Relaxed point defects in BiIn3B4O12 (R-3c)

Each is one defect in a periodic cell, named by the atoms that it adds and removes. Nearby atoms may have rearranged, and its site needn't be the most stable one. Unless it was free, the lattice is the bulk crystal's, which may come from another functional.

One O vacancy (B16Bi4In12O47), relaxed in r2SCAN:
79
Lattice="4.8998 8.4867 0 4.8998 -8.4867 0 4.8998 2.8289 -10.6964" pbc="T T T"
In 7.341 7.036 -10.667
Bi 9.746 11.226 -10.621
O 9.084 -1.688 -9.502
O 6.696 0.239 -9.472
O 8.751 1.445 -9.506
O 11.584 0.139 -9.398
B 7.378 1.424 -9.42
O 11.656 2.518 -9.356
O 9.114 4.381 -9.356
B 9.783 5.593 -9.388
O 11.173 5.606 -9.391
O 9.088 6.78 -9.373
B 9.773 -2.866 -9.348
B 12.323 1.301 -9.259
O 6.698 2.612 -9.265
O 6.249 5.619 -9.336
O 9.069 -4.035 -9.199
O 8.777 9.717 -9.084
Bi 9.763 -0.017 -8.035
In 7.334 4.211 -8.011
In 12.201 4.199 -8.03
In 5.081 -0.218 -7.88
B 7.133 -1.304 -6.822
O 10.472 3.995 -6.775
O 8.371 -5.647 -6.655
O 7.719 -2.529 -6.727
B 4.86 2.836 -6.657
O 8.412 2.783 -6.704
B 9.787 2.808 -6.671
O 5.539 4.052 -6.677
O 7.979 5.803 -6.748
O 10.836 -1.48 -6.569
O 7.849 -0.186 -6.571
O 10.503 1.639 -6.564
O 5.569 1.657 -6.621
B 7.315 7.007 -6.635
O 8.026 8.176 -6.586
Bi 4.959 -2.747 -5.379
In 7.341 9.868 -5.351
In 9.757 -2.819 -5.345
In 7.31 1.437 -5.321
O 3.796 4.284 -4.16
O 4.158 1.15 -4.108
O 6.73 3.061 -4.095
B 7.386 4.266 -4.055
O 6.676 -5.46 -3.984
B 7.333 -4.252 -3.997
O 9.068 -1.2 -4.037
B 4.852 -0.024 -3.986
O 6.23 -0.037 -4.023
B 9.773 -0.002 -4.015
O 9.086 1.203 -4.018
O 8.775 4.26 -4.023
O 6.666 5.437 -4.022
O 6.255 8.478 -4.003
O 6.638 -3.081 -3.831
O 4.168 -1.207 -3.844
In 7.339 -1.439 -2.668
Bi 4.876 2.825 -2.662
In 9.801 2.815 -2.679
In 7.324 7.068 -2.66
O 8.011 0.2 -1.511
O 5.586 6.818 -1.477
O 5.936 -7.086 -1.405
O 3.514 -2.865 -1.37
B 7.342 1.383 -1.376
O 8.02 2.585 -1.376
O 5.588 -4.064 -1.329
B 4.897 -2.862 -1.342
O 8.423 -2.847 -1.312
O 5.601 -1.665 -1.319
O 3.119 0.21 -1.327
B 2.408 1.392 -1.307
B 4.903 5.639 -1.327
O 5.971 1.368 -1.231
O 3.083 2.588 -1.199
O 5.6 4.463 -1.206
In 4.935 -0.031 -0.011
In 7.35 4.217 -0.02
